Relaxed structures from a DFT study of these cases:
- W on Ga's site with added F near the interface of amorphous SiO2 on amorphous InGaZnO4 (model 2)
- W on Ga's site near the interface of amorphous SiO2 on amorphous InGaZnO4 (model 2)

They can include metastable forms and reference structures, such as a clean host or a free molecule. Learned potentials proposed many of the starting structures, and made any amorphous part.

A periodic cell (FGa19In20O150Si35WZn20, charge +2), relaxed in r2SCAN:
246
Lattice="11 0 0 0 11 0 0 0 26.7144" pbc="T T T"
In 10.984 8.986 0.048
In 8.412 5.766 0.102
Zn 9.025 1.114 0.221
O 6.988 1.427 0.176
O 3.522 9.01 0.151
Zn 10.734 3.473 0.581
O 7.248 3.926 0.561
O 6.716 6.879 0.762
Zn 5.868 0.131 0.935
O 6.765 9.442 0.919
O 9.725 10.493 0.99
Ga 2.543 10.468 1.084
Zn 2.667 7.516 1.227
O 9.72 7.748 1.28
Zn 2.362 2.506 1.669
O 3.945 6.189 1.716
O 4.219 0.013 1.801
O 9.578 2.373 1.828
O 1.44 9.129 1.815
O 1.037 4.043 1.982
O 1.607 0.807 2.137
O 9.085 5.282 2.117
In 8.47 9.163 2.246
Zn 10.706 6.521 2.349
Zn 10.565 0.654 2.42
In 7.89 3.39 2.577
In 5.714 6.613 2.595
O 3.464 3.237 3.021
O 1.468 6.785 2.985
In 2.81 5.181 3.177
O 6.615 1.95 3.391
O 7.448 7.589 3.484
Ga 4.555 10.203 3.458
Ga 1.643 8.546 3.628
O 8.959 10.726 3.55
In 0.029 3.525 3.708
O 6.743 5.022 3.658
O 3.541 8.685 3.713
Ga 8.487 5.94 3.836
O 6.351 10.116 3.782
Zn 4.813 2.321 3.979
Zn 1.924 0.752 4.172
O 0.197 1.59 4.301
Ga 7.385 0.573 4.383
O 9.152 4 4.403
O 3.835 0.565 4.495
O 4.41 6.18 4.462
O 10.039 6.712 4.454
O 0.945 9.954 4.636
Zn 10.12 0.057 5.14
O 1.516 4.562 5.074
Zn 6.839 8.611 5.14
Ga 5.735 5.099 5.338
Ga 3.709 7.629 5.485
O 4.587 3.565 5.612
O 1.801 7.733 5.604
O 8.602 1.232 5.652
O 4.972 8.944 5.993
Ga 2.757 3.535 6.084
In 0.264 6.275 6.088
O 6.616 6.67 6.215
O 8.234 9.465 6.187
O 6.13 0.832 6.257
O 2.434 1.719 6.431
In 9.051 3.138 6.369
O 7.096 4.186 6.379
In 4.245 0.023 6.525
Ga 1.102 9.426 6.481
O 10.978 10.901 6.937
Zn 6.129 2.599 7.038
O 9.607 5.221 7.11
O 3.949 6.617 7.136
Zn 7.821 0.265 7.292
Ga 7.797 5.711 7.298
O 2.66 9.898 7.372
Ga 0.882 1.392 7.451
O 10.816 2.882 7.496
O 10.878 8.276 7.483
Zn 5.522 7.731 7.558
Ga 9.063 8.735 7.607
O 2.596 4.032 7.858
O 7.938 2.189 8.074
O 1.058 6.126 8.263
Ga 2.902 5.819 8.365
O 8.233 7.236 8.4
O 5.193 3.596 8.461
Zn 0.06 4.456 8.591
O 4.38 0.773 8.689
Zn 3.235 2.412 8.749
O 8.436 10.017 8.831
O 5.488 9.006 8.951
O 1.561 1.41 9.198
O 7.359 4.848 9.155
In 3.563 9.757 9.248
Ga 0.687 7.851 9.261
F 5.694 6.425 9.473
Ga 8.448 2.872 9.686
O 2.639 7.797 9.664
W 5.623 4.52 9.923
Ga 8.822 6.161 9.867
O 3.738 5.362 10.046
O 0.497 9.632 10.045
O 9.594 4.415 10.145
Zn 9.783 10.635 10.101
In 7.08 8.944 10.243
O 9.701 1.609 10.32
O 10.377 7.122 10.322
Ga 0.485 2.051 10.526
O 4.143 3.022 10.649
In 5.112 1.187 10.656
O 6.781 2.857 10.653
O 1.089 3.81 10.82
Ga 3.575 7.138 11.231
O 7.864 7.094 11.172
O 3.587 10.633 11.212
O 6.35 10.709 11.22
Ga 2.821 4.096 11.476
O 8.761 9.678 11.598
O 5.758 4.88 11.804
In 1.537 10.169 11.752
Zn 10.65 4.725 11.894
O 5.198 7.914 11.941
O 0.868 1.132 12.072
In 9.694 7.94 12.286
O 2.876 5.79 12.364
O 2.589 8.332 12.377
Zn 6.904 3.44 12.66
In 6.68 6.52 12.813
In 7.559 10.968 12.805
O 10.751 6.299 12.937
In 4.229 9.546 13.044
O 2.783 3.363 13.204
Zn 1.428 7.03 13.318
O 0.251 9.163 13.323
O 6.166 1.854 13.355
O 8.082 4.775 13.432
O 10.378 3.535 13.579
In 1.038 2.212 13.791
O 8.147 7.675 13.849
O 9.008 0.796 13.867
O 2.424 10.556 13.861
O 5.719 10.542 14.132
In 3.466 5.011 14.272
O 5.296 6.201 14.421
Si 9.194 4.181 14.52
Si 1.103 9.894 14.521
Si 5.636 1.097 14.712
O 0.183 0.115 15.082
O 2.197 6.451 15.149
Si 9.547 0.078 15.194
O 4.16 1.548 15.179
O 8.867 9.624 15.334
O 8.307 3.117 15.369
Si 8.152 8.187 15.393
O 4.015 8.26 15.492
O 1.712 2.671 15.605
O 9.818 5.13 15.694
Si 5.288 7.243 15.697
O 1.421 8.878 15.725
O 6.575 8.178 15.803
O 6.622 1.277 15.98
Si 3.19 2.444 16.119
Si 2.532 7.765 16.062
O 3.953 3.981 16.156
O 9.198 0.903 16.518
Si 8.007 1.984 16.477
O 8.902 7.346 16.518
O 5.037 6.277 16.959
Si 9.404 5.913 17.065
Si 4.645 4.788 17.454
O 3.113 1.905 17.612
O 2.636 7.595 17.638
O 5.925 3.974 17.902
O 8.22 5.169 17.877
O 7.986 2.539 17.979
O 10.584 6.19 18.128
O 0.734 0.766 18.399
Si 7.417 3.935 18.539
O 3.593 4.849 18.643
Si 1.999 1.755 18.779
O 1.394 3.177 19.241
Si 2.607 7.934 19.23
O 9.873 9.76 19.253
O 3.023 9.462 19.512
Si 10.849 0.042 19.571
Si 10.867 6.548 19.7
O 1.145 7.529 19.752
O 2.901 1.087 19.945
O 3.659 7.03 20.036
O 7.416 3.94 20.143
Si 3.777 5.435 20.164
O 9.91 1.125 20.347
O 9.695 7.414 20.422
O 0.118 5.138 20.474
Si 1.241 3.973 20.648
Si 9.287 8.975 20.601
O 0.968 10.523 20.635
Si 2.567 10.628 20.553
O 5.239 5.182 20.717
O 2.633 4.719 21.035
O 7.695 9.027 20.959
Si 6.495 4.447 21.389
Si 9.377 0.575 21.79
O 0.96 2.848 21.774
O 9.819 9.966 21.829
O 7.756 0.518 21.883
O 3.189 10.548 22.01
Si 7.227 9.992 22.212
O 5.908 3.214 22.251
O 7.295 5.493 22.289
O 5.634 9.852 22.302
O 10.022 1.497 22.945
Si 4.414 10.604 23.037
Si 0.446 2.243 23.175
O 4.931 1.077 23.436
O 9.587 4.96 23.411
O 8.814 7.389 23.384
Si 8.24 5.873 23.541
Si 5.345 2.615 23.624
O 7.825 9.717 23.705
O 1.374 1.195 24.019
O 3.979 3.346 24.18
O 0.457 3.455 24.231
O 0.916 5.984 24.285
Si 8.857 8.661 24.385
O 3.895 9.892 24.383
Si 10.756 4.869 24.496
O 6.488 2.825 24.77
O 3.192 7.327 24.803
O 10.295 9.172 24.839
O 7.547 5.635 24.954
Si 2.04 6.343 25.39
Si 3.992 8.626 25.367
O 5.568 8.267 25.457
Si 1.206 1.23 25.642
Si 3.472 3.5 25.704
O 8.152 8.186 25.803
O 2.749 4.93 25.91
O 10.225 4.879 26.055
O 10.788 1.789 26.204
O 2.387 2.329 26.245
O 1.533 10.771 26.255
Si 6.375 2.891 26.386
Si 6.725 8.216 26.548
O 1.294 7.108 26.61
O 4.763 3.154 26.678

A periodic cell (FGa19In20O150Si35WZn20, charge +2), relaxed in r2SCAN:
246
Lattice="11 0 0 0 11 0 0 0 26.7144" pbc="T T T"
O 4.753 3.078 0.026
O 1.336 6.938 0.091
In 0.022 9.11 0.089
Zn 8.964 1.143 0.247
O 3.612 9.112 0.159
O 6.957 1.346 0.322
Zn 10.692 3.426 0.562
O 7.236 3.86 0.558
O 6.634 6.848 0.69
O 6.856 9.442 0.872
O 9.752 10.576 0.992
Ga 2.596 10.538 1.147
Zn 2.815 7.675 1.235
Zn 5.947 0.076 1.344
O 9.899 7.865 1.375
Zn 0.015 6.29 1.615
Zn 2.345 2.594 1.687
O 3.899 6.231 1.749
O 9.552 2.404 1.822
O 1.503 9.134 1.787
O 0.969 4.155 1.927
O 9.113 5.378 2.02
O 4.193 10.994 1.996
O 1.585 0.877 2.12
In 8.559 9.245 2.21
Zn 10.546 0.737 2.462
In 7.935 3.474 2.629
In 5.707 6.668 2.569
O 3.364 3.319 3.103
O 1.169 6.713 3.169
In 2.769 5.305 3.257
O 7.482 7.709 3.319
O 6.597 2.085 3.417
O 8.975 10.835 3.545
O 6.81 5.141 3.602
Ga 1.534 8.498 3.598
O 3.445 8.622 3.624
O 6.38 10.295 3.61
Ga 8.565 6.114 3.668
Ga 4.524 10.145 3.715
In 0.131 3.574 3.752
Zn 4.763 2.366 3.998
Zn 1.93 0.727 4.125
O 0.257 1.638 4.332
Ga 7.388 0.709 4.403
O 9.259 4.104 4.376
O 4.411 6.221 4.455
O 3.796 0.624 4.593
O 0.922 9.945 4.601
Zn 6.951 8.756 4.978
O 1.553 4.623 5.141
Zn 10.104 0.116 5.173
O 9.413 6.775 5.187
Ga 5.814 5.215 5.3
Ga 3.721 7.716 5.439
O 8.638 1.375 5.648
O 4.68 3.672 5.628
O 1.81 7.742 5.618
O 4.962 9.154 5.633
O 6.632 6.903 5.953
O 8.277 9.64 6.098
O 6.157 0.995 6.207
Ga 2.853 3.665 6.167
In 0.321 6.304 6.168
In 9.117 3.255 6.421
O 7.224 4.457 6.364
Ga 1.176 9.466 6.467
In 4.305 0.152 6.645
O 2.558 1.868 6.612
Ga 8.219 6.132 6.632
O 0.07 10.956 6.9
Zn 6.201 2.814 6.986
O 4.066 6.887 7.147
Zn 7.775 0.382 7.291
O 9.749 5.214 7.253
Zn 5.718 7.939 7.343
O 2.753 9.881 7.346
O 10.916 8.344 7.45
Ga 0.933 1.441 7.481
Ga 9.136 8.892 7.507
O 10.871 2.917 7.559
O 2.752 4.245 7.906
O 7.944 2.323 8.067
O 8.232 7.335 8.153
O 1.098 6.178 8.265
Ga 2.986 6.077 8.379
O 5.767 9.494 8.389
O 5.241 3.414 8.569
Zn 3.232 2.478 8.722
Zn 0.108 4.5 8.687
O 4.304 0.772 8.766
O 8.535 10.142 8.752
O 1.568 1.439 9.236
Ga 0.664 7.877 9.248
In 3.756 9.626 9.205
O 6.912 5.335 9.367
O 2.591 7.776 9.621
Ga 8.425 2.816 9.743
Ga 8.668 6.262 9.698
O 4.111 5.6 9.899
W 5.561 4.42 10.027
In 7.078 9.095 10.038
O 9.351 4.476 10.1
F 5.078 7.938 10.117
O 0.462 9.629 10.057
Zn 9.799 10.651 10.141
O 10.263 7.143 10.199
O 9.681 1.614 10.384
Ga 0.465 2.033 10.54
In 4.945 1.17 10.739
O 6.79 2.852 10.72
O 3.947 3.021 10.71
O 0.94 3.847 10.776
O 7.758 7.224 11.067
O 6.367 10.786 11.089
O 3.639 10.488 11.234
Ga 3.7 7.178 11.278
O 8.717 9.717 11.547
Ga 2.625 3.974 11.583
In 1.583 10.15 11.703
Zn 10.409 4.708 11.847
O 5.684 4.829 11.926
O 0.925 1.137 12.075
O 2.885 5.712 12.223
In 9.642 7.957 12.18
O 2.523 8.274 12.33
O 5.078 7.766 12.545
Zn 6.895 3.425 12.714
O 10.679 6.293 12.833
In 6.707 6.494 12.818
In 7.463 10.925 12.771
Zn 1.394 6.921 13.181
O 0.184 9.168 13.232
O 6.08 1.852 13.342
O 2.637 3.353 13.31
In 4.124 9.432 13.293
O 8.11 4.781 13.395
O 10.34 3.508 13.571
O 8.919 0.763 13.839
O 8.173 7.652 13.829
In 0.929 2.136 13.862
O 2.362 10.509 13.878
O 5.685 10.55 14.148
In 3.546 5.001 14.191
Si 9.176 4.175 14.517
Si 1.012 9.828 14.466
O 5.386 5.986 14.556
Si 5.585 1.102 14.715
O 0.107 0.054 15.048
O 2.175 6.376 15.037
Si 9.469 0.05 15.164
O 4.103 1.536 15.184
O 8.249 3.123 15.336
Si 8.126 8.149 15.373
O 3.985 8.16 15.447
O 8.781 9.612 15.352
O 1.355 8.78 15.638
O 1.61 2.522 15.687
O 9.805 5.1 15.703
Si 5.273 7.141 15.713
O 6.548 8.096 15.787
O 6.574 1.297 15.979
Si 2.471 7.671 15.982
Si 3.121 2.416 16.133
O 3.842 3.969 16.155
O 9.164 0.911 16.476
Si 7.971 1.987 16.45
O 8.897 7.33 16.503
O 4.94 6.271 17.031
Si 9.379 5.898 17.063
Si 4.588 4.744 17.441
O 3.116 1.899 17.639
O 2.538 7.513 17.563
O 5.907 3.94 17.796
O 8.18 5.174 17.872
O 7.987 2.539 17.954
O 10.553 6.163 18.133
O 0.719 0.755 18.416
Si 7.371 3.921 18.492
O 3.607 4.738 18.693
Si 1.995 1.733 18.794
Si 2.582 7.878 19.15
O 1.389 3.148 19.278
O 9.851 9.752 19.277
O 2.986 9.417 19.403
Si 10.846 0.021 19.588
Si 10.851 6.515 19.702
O 1.149 7.468 19.744
O 2.894 1.038 19.948
O 3.67 6.999 19.941
O 7.318 3.895 20.092
Si 3.763 5.412 20.174
O 9.929 1.105 20.395
O 9.705 7.399 20.44
O 0.075 5.102 20.48
Si 2.569 10.554 20.495
Si 9.3 8.957 20.63
O 0.972 10.459 20.622
Si 1.221 3.965 20.667
O 5.192 5.175 20.816
O 7.716 8.997 21.012
O 2.589 4.754 21.052
Si 6.495 4.437 21.383
Si 9.4 0.551 21.836
O 0.962 2.853 21.814
O 9.843 9.943 21.863
O 3.235 10.412 21.928
O 7.779 0.483 21.953
O 7.4 5.497 22.164
O 5.991 3.233 22.334
Si 7.264 9.951 22.275
O 5.677 9.785 22.373
O 10.037 1.485 22.988
Si 4.413 10.555 22.997
Si 0.456 2.242 23.211
O 4.893 1.056 23.326
O 9.643 4.945 23.408
O 8.873 7.354 23.383
Si 8.278 5.841 23.468
Si 5.37 2.553 23.643
O 7.876 9.669 23.765
O 1.39 1.188 24.044
O 4.016 3.291 24.219
O 0.482 3.454 24.278
O 3.848 9.88 24.346
O 0.947 5.987 24.393
Si 8.909 8.598 24.414
Si 10.779 4.87 24.525
O 6.477 2.644 24.842
O 7.491 5.543 24.822
O 10.343 9.116 24.876
O 3.18 7.339 24.955
O 5.607 8.321 25.413
Si 4.026 8.668 25.376
Si 2.082 6.285 25.506
Si 1.205 1.22 25.665
Si 3.5 3.438 25.734
O 8.195 8.052 25.811
O 2.815 4.879 25.947
O 10.194 4.896 26.075
O 10.771 1.768 26.198
O 2.376 2.314 26.276
O 1.553 10.771 26.293
Si 6.353 2.766 26.456
Si 6.749 8.22 26.525
In 8.261 5.662 26.709

A periodic cell (FGa19In20O150Si35WZn20, charge +2), relaxed in r2SCAN:
246
Lattice="11 0 0 0 11 0 0 0 26.7144" pbc="T T T"
In 10.986 9.017 0.037
In 8.394 5.764 0.067
Zn 9.023 1.146 0.215
O 6.986 1.437 0.181
O 3.533 9.033 0.154
Zn 10.74 3.5 0.582
O 7.251 3.93 0.55
O 6.703 6.877 0.735
Zn 5.862 0.126 0.91
O 6.772 9.449 0.9
O 9.726 10.53 0.986
Ga 2.547 10.492 1.078
Zn 2.667 7.544 1.221
O 9.737 7.793 1.282
Zn 2.373 2.536 1.667
O 3.941 6.214 1.701
O 4.22 0.046 1.793
O 9.585 2.4 1.83
O 1.443 9.157 1.809
O 1.04 4.073 1.99
O 1.607 0.836 2.127
O 9.091 5.307 2.087
In 8.483 9.209 2.232
Zn 10.724 6.538 2.305
Zn 10.567 0.687 2.415
In 7.901 3.419 2.576
In 5.712 6.644 2.573
O 3.475 3.268 3.019
O 1.468 6.812 2.989
In 2.815 5.209 3.168
O 6.625 2.002 3.416
O 7.456 7.636 3.424
Ga 4.559 10.247 3.455
Ga 1.632 8.58 3.618
O 8.963 10.771 3.557
In 0.032 3.554 3.717
O 6.756 5.061 3.65
O 3.536 8.731 3.702
Ga 8.491 5.996 3.779
O 6.359 10.17 3.763
Zn 4.821 2.364 3.989
Zn 1.934 0.771 4.142
O 0.224 1.625 4.316
Ga 7.393 0.622 4.397
O 9.146 4.013 4.404
O 4.417 6.225 4.436
O 10.034 6.743 4.437
O 3.837 0.608 4.49
O 0.936 9.988 4.627
Zn 10.133 0.098 5.141
O 1.551 4.595 5.072
Zn 6.857 8.671 5.09
Ga 5.739 5.153 5.323
Ga 3.719 7.693 5.449
O 4.625 3.616 5.626
O 1.803 7.777 5.59
O 8.617 1.262 5.679
In 0.309 6.291 6.04
O 4.981 9.014 5.97
Ga 2.795 3.601 6.113
O 6.653 6.78 6.077
O 8.238 9.472 6.197
O 6.152 0.884 6.25
In 9.085 3.161 6.399
In 4.258 0.08 6.525
O 2.519 1.78 6.486
O 7.104 4.298 6.455
Ga 1.089 9.456 6.476
O 10.997 10.947 6.939
O 9.673 5.238 7.012
Ga 7.941 5.871 7.031
Zn 6.196 2.643 7.061
O 3.967 6.68 7.076
Zn 7.83 0.281 7.307
O 2.661 9.935 7.341
Ga 0.931 1.419 7.447
O 10.896 2.928 7.449
Zn 5.545 7.801 7.508
O 10.857 8.313 7.477
Ga 9.032 8.727 7.635
O 2.675 4.119 7.885
O 7.973 2.23 8.111
O 1.052 6.154 8.224
Ga 2.908 5.95 8.34
O 8.239 7.137 8.366
O 5.272 3.461 8.578
Zn 0.154 4.447 8.612
O 4.434 0.761 8.693
Zn 3.293 2.433 8.722
O 8.37 9.994 8.84
O 5.46 8.976 8.991
F 5.811 6.293 9.091
O 1.642 1.428 9.178
Ga 0.662 7.857 9.246
In 3.524 9.761 9.222
O 7.337 4.63 9.641
O 2.616 7.778 9.623
Ga 8.485 2.8 9.784
W 5.517 4.577 9.949
Ga 8.809 6.094 9.877
O 3.811 5.504 10.002
O 0.551 9.633 10.033
Zn 9.827 10.576 10.014
O 9.694 4.391 10.094
O 9.824 1.542 10.228
O 10.309 7.177 10.273
In 6.991 8.911 10.364
Ga 0.567 2.025 10.523
In 5.128 1.14 10.663
O 4.163 3.041 10.694
O 1.142 3.796 10.814
O 7.199 2.162 11.063
O 3.519 10.669 11.143
Ga 3.559 7.136 11.231
O 7.846 7.059 11.165
O 8.742 9.736 11.533
O 6.106 10.512 11.497
Ga 2.814 4.014 11.593
O 5.762 4.715 11.813
In 1.54 10.167 11.787
Zn 10.69 4.705 11.899
O 5.237 7.814 11.857
O 0.884 1.141 12.089
O 2.892 5.75 12.346
In 9.656 7.97 12.27
In 7.71 0.431 12.404
O 2.664 8.35 12.371
Zn 6.897 3.338 12.757
In 6.688 6.441 12.828
O 10.772 6.324 12.853
In 4.365 9.609 12.908
O 2.73 3.346 13.306
Zn 1.414 7.101 13.317
O 0.281 9.096 13.343
O 6.098 1.769 13.437
O 8.054 4.74 13.434
O 10.368 3.537 13.58
O 9.044 0.836 13.807
O 8.167 7.598 13.832
O 2.401 10.567 13.826
In 0.983 2.145 13.864
In 3.408 5.035 14.32
O 5.534 10.453 14.333
O 5.267 6.185 14.414
Si 9.172 4.157 14.527
Si 1.116 9.898 14.528
Si 5.565 0.997 14.792
O 0.155 0.113 15.04
Si 9.508 0.067 15.128
O 2.139 6.495 15.137
O 4.115 1.571 15.24
O 8.272 3.082 15.345
O 8.872 9.602 15.252
Si 8.158 8.171 15.355
O 4.013 8.223 15.558
O 1.645 2.647 15.674
O 9.784 5.107 15.701
Si 5.287 7.222 15.707
O 6.592 8.128 15.784
O 1.442 8.93 15.767
O 6.575 1.253 16.04
Si 2.522 7.779 16.086
Si 3.14 2.451 16.16
O 3.878 4.005 16.188
O 9.159 0.869 16.469
Si 7.971 1.955 16.471
O 8.932 7.361 16.496
O 5.064 6.245 16.969
Si 9.37 5.915 17.061
Si 4.626 4.776 17.473
O 3.092 1.935 17.663
O 2.593 7.557 17.659
O 8.151 5.191 17.843
O 5.889 3.919 17.9
O 8.009 2.55 17.962
O 10.534 6.163 18.151
O 0.701 0.785 18.422
Si 7.392 3.929 18.513
O 3.588 4.862 18.672
Si 1.966 1.772 18.81
Si 2.565 7.934 19.241
O 1.361 3.197 19.263
O 9.835 9.774 19.266
O 2.978 9.467 19.506
Si 10.816 0.052 19.585
Si 10.827 6.551 19.713
O 1.098 7.54 19.759
O 2.856 1.096 19.982
O 7.392 3.947 20.119
O 3.614 7.045 20.069
Si 3.758 5.451 20.189
O 9.883 1.133 20.372
O 9.653 7.421 20.428
O 0.095 5.155 20.507
Si 9.254 8.983 20.609
O 0.93 10.518 20.649
Si 2.528 10.624 20.56
Si 1.219 3.992 20.669
O 5.224 5.212 20.74
O 7.663 9.04 20.969
O 2.617 4.726 21.058
Si 6.491 4.464 21.373
Si 9.356 0.58 21.814
O 0.936 2.86 21.787
O 9.786 9.967 21.846
O 7.735 0.529 21.916
O 3.156 10.524 22.016
Si 7.203 10.001 22.226
O 5.913 3.236 22.251
O 7.317 5.506 22.255
O 5.611 9.865 22.315
O 10.009 1.498 22.97
Si 4.385 10.619 23.033
Si 0.431 2.251 23.185
O 4.89 1.103 23.407
O 9.596 4.967 23.404
O 8.829 7.395 23.377
Si 8.248 5.88 23.517
Si 5.334 2.631 23.612
O 7.798 9.708 23.718
O 1.37 1.207 24.023
O 3.979 3.374 24.18
O 0.456 3.464 24.244
O 0.92 5.998 24.285
Si 8.854 8.666 24.378
O 3.885 9.924 24.398
Si 10.76 4.882 24.492
O 6.476 2.814 24.766
O 3.19 7.349 24.808
O 10.285 9.199 24.835
O 7.535 5.63 24.919
Si 2.04 6.361 25.392
O 5.57 8.289 25.443
Si 3.993 8.649 25.366
Si 1.206 1.251 25.645
Si 3.472 3.521 25.703
O 8.16 8.167 25.796
O 2.747 4.949 25.915
O 10.224 4.9 26.051
O 10.791 1.811 26.214
O 2.389 2.348 26.247
O 1.53 10.789 26.255
Si 6.37 2.896 26.381
Si 6.728 8.22 26.533
O 1.29 7.127 26.611
O 4.761 3.172 26.678

A periodic cell (FGa19In20O150Si35WZn20, charge +1, net moment 1 μB), relaxed in r2SCAN:
246
Lattice="11 0 0 0 11 0 0 0 26.7144" pbc="T T T"
O 4.744 3.069 0.017
In 8.26 5.669 0.009
O 1.338 6.941 0.079
In 0.023 9.101 0.079
O 3.59 9.102 0.149
Zn 8.948 1.124 0.248
O 6.943 1.337 0.319
O 7.221 3.861 0.55
Zn 10.673 3.412 0.561
O 6.632 6.86 0.683
O 6.86 9.454 0.874
O 9.757 10.564 0.986
Ga 2.59 10.535 1.145
Zn 2.805 7.673 1.251
O 9.882 7.836 1.329
Zn 5.979 0.093 1.435
Zn 0.011 6.272 1.613
Zn 2.321 2.597 1.692
O 3.899 6.227 1.742
O 9.519 2.385 1.794
O 1.487 9.134 1.781
O 0.945 4.149 1.917
O 9.101 5.367 2.017
O 4.184 10.979 1.994
O 1.574 0.875 2.106
In 8.57 9.226 2.206
Zn 10.532 0.742 2.463
In 7.923 3.465 2.624
In 5.704 6.675 2.568
O 3.369 3.323 3.082
O 1.167 6.711 3.152
In 2.774 5.306 3.261
O 7.487 7.702 3.318
O 6.581 2.063 3.388
O 8.961 10.828 3.538
O 6.796 5.134 3.598
Ga 1.519 8.494 3.6
O 3.429 8.611 3.61
O 6.364 10.3 3.588
Ga 8.558 6.092 3.68
Ga 4.506 10.134 3.719
In 0.136 3.594 3.776
Zn 4.751 2.361 3.992
Zn 1.915 0.726 4.119
O 0.239 1.638 4.308
Ga 7.375 0.705 4.407
O 9.241 4.104 4.367
O 4.405 6.221 4.457
O 3.781 0.623 4.587
O 0.904 9.948 4.593
Zn 6.945 8.748 4.972
O 1.562 4.627 5.141
Zn 10.094 0.117 5.167
O 9.398 6.77 5.197
Ga 5.806 5.213 5.298
Ga 3.71 7.715 5.439
O 8.632 1.38 5.641
O 4.679 3.663 5.624
O 1.8 7.748 5.607
O 4.952 9.157 5.611
O 6.62 6.904 5.957
O 8.266 9.642 6.09
O 6.153 0.994 6.19
Ga 2.853 3.661 6.171
In 0.31 6.301 6.176
In 9.109 3.258 6.424
O 7.213 4.459 6.366
Ga 1.165 9.467 6.464
In 4.294 0.159 6.641
O 2.548 1.865 6.611
Ga 8.205 6.136 6.644
O 0.059 10.959 6.896
Zn 6.192 2.812 6.982
O 4.055 6.893 7.149
Zn 7.767 0.386 7.287
O 9.726 5.215 7.278
Zn 5.709 7.942 7.346
O 2.744 9.88 7.339
O 10.908 8.342 7.45
Ga 0.925 1.44 7.485
Ga 9.128 8.895 7.501
O 10.867 2.92 7.557
O 2.759 4.243 7.911
O 7.935 2.322 8.069
O 8.219 7.346 8.165
O 1.094 6.173 8.269
Ga 2.982 6.076 8.383
O 5.755 9.503 8.383
O 5.249 3.421 8.574
Zn 3.221 2.481 8.732
Zn 0.095 4.501 8.695
O 8.532 10.15 8.743
O 4.297 0.783 8.758
O 1.558 1.438 9.242
Ga 0.661 7.873 9.247
In 3.746 9.627 9.2
O 6.91 5.341 9.384
O 2.591 7.768 9.625
Ga 8.423 2.816 9.745
Ga 8.67 6.262 9.703
O 4.115 5.604 9.903
W 5.559 4.42 10.035
In 7.078 9.097 10.031
O 0.464 9.626 10.049
O 9.347 4.475 10.113
F 5.084 7.943 10.126
Zn 9.803 10.65 10.127
O 10.269 7.134 10.209
O 9.673 1.611 10.393
Ga 0.457 2.033 10.549
In 4.951 1.17 10.725
O 6.791 2.856 10.73
O 3.944 3.026 10.71
O 0.933 3.846 10.792
O 7.767 7.224 11.082
O 6.362 10.775 11.105
O 3.637 10.493 11.237
Ga 3.694 7.182 11.275
O 8.732 9.723 11.546
Ga 2.621 3.974 11.586
In 1.576 10.152 11.7
Zn 10.408 4.716 11.854
O 5.677 4.83 11.946
O 0.925 1.137 12.084
O 2.877 5.715 12.222
In 9.648 7.961 12.183
O 2.519 8.28 12.332
O 5.065 7.753 12.559
Zn 6.9 3.433 12.714
In 6.712 6.503 12.819
In 7.484 10.935 12.768
O 10.677 6.295 12.854
Zn 1.398 6.92 13.18
O 0.188 9.177 13.247
O 2.654 3.357 13.318
In 4.14 9.46 13.257
O 6.122 1.854 13.374
O 8.112 4.782 13.421
O 10.343 3.503 13.585
O 8.174 7.668 13.844
O 8.936 0.749 13.867
In 0.945 2.142 13.865
O 2.377 10.516 13.888
In 3.58 5.015 14.17
O 5.699 10.547 14.162
Si 9.182 4.167 14.53
Si 1.03 9.831 14.474
O 5.414 5.996 14.578
Si 5.61 1.096 14.73
O 2.196 6.372 15.038
O 0.129 0.05 15.077
Si 9.492 0.041 15.188
O 4.128 1.542 15.193
O 8.259 3.119 15.362
Si 8.136 8.151 15.389
O 8.814 9.602 15.4
O 4 8.162 15.472
O 1.372 8.778 15.645
O 1.627 2.523 15.694
O 9.82 5.086 15.719
Si 5.29 7.152 15.731
O 6.561 8.111 15.818
O 6.588 1.281 16.007
Si 2.487 7.667 15.981
Si 3.142 2.426 16.129
O 3.863 3.977 16.156
O 9.185 0.907 16.501
Si 7.985 1.976 16.467
O 8.896 7.312 16.515
Si 9.39 5.887 17.07
O 4.965 6.277 17.051
Si 4.604 4.747 17.442
O 3.135 1.911 17.64
O 2.539 7.498 17.567
O 5.92 3.94 17.808
O 8.204 5.161 17.898
O 7.994 2.526 17.974
O 10.571 6.162 18.135
O 0.731 0.759 18.404
Si 7.382 3.912 18.505
O 3.618 4.738 18.692
Si 2.006 1.739 18.783
Si 2.589 7.875 19.147
O 1.395 3.15 19.272
O 9.859 9.754 19.261
O 2.993 9.416 19.396
Si 10.853 0.025 19.571
Si 10.861 6.516 19.702
O 1.158 7.47 19.753
O 2.9 1.039 19.941
O 3.675 6.999 19.944
O 7.324 3.887 20.106
Si 3.77 5.411 20.171
O 9.934 1.109 20.374
O 9.711 7.403 20.433
O 0.082 5.103 20.481
Si 2.573 10.555 20.485
Si 9.305 8.962 20.615
O 0.976 10.461 20.608
Si 1.227 3.963 20.664
O 5.197 5.174 20.819
O 2.595 4.752 21.049
O 7.72 9.002 20.992
Si 6.495 4.433 21.391
Si 9.399 0.558 21.814
O 0.966 2.848 21.804
O 9.845 9.951 21.844
O 7.777 0.489 21.92
O 3.236 10.412 21.918
O 7.395 5.496 22.172
O 5.985 3.228 22.336
Si 7.264 9.957 22.255
O 5.678 9.786 22.352
O 10.029 1.494 22.966
Si 4.414 10.549 22.99
Si 0.452 2.242 23.203
O 4.897 1.048 23.321
O 9.644 4.959 23.402
O 8.86 7.366 23.371
Si 8.277 5.85 23.473
Si 5.366 2.547 23.646
O 7.88 9.686 23.742
O 1.38 1.183 24.032
O 4.008 3.281 24.212
O 0.477 3.456 24.262
O 3.843 9.868 24.33
O 0.948 5.986 24.387
Si 8.904 8.611 24.405
Si 10.777 4.872 24.524
O 6.473 2.64 24.84
O 7.498 5.553 24.827
O 3.187 7.33 24.938
O 10.341 9.12 24.86
O 5.604 8.333 25.412
Si 4.02 8.663 25.374
Si 2.085 6.284 25.5
Si 1.195 1.215 25.657
Si 3.491 3.431 25.73
O 8.183 8.076 25.794
O 2.814 4.876 25.935
O 10.19 4.89 26.067
O 10.758 1.76 26.176
O 2.363 2.312 26.26
O 1.55 10.766 26.28
Si 6.345 2.758 26.458
Si 6.746 8.237 26.527
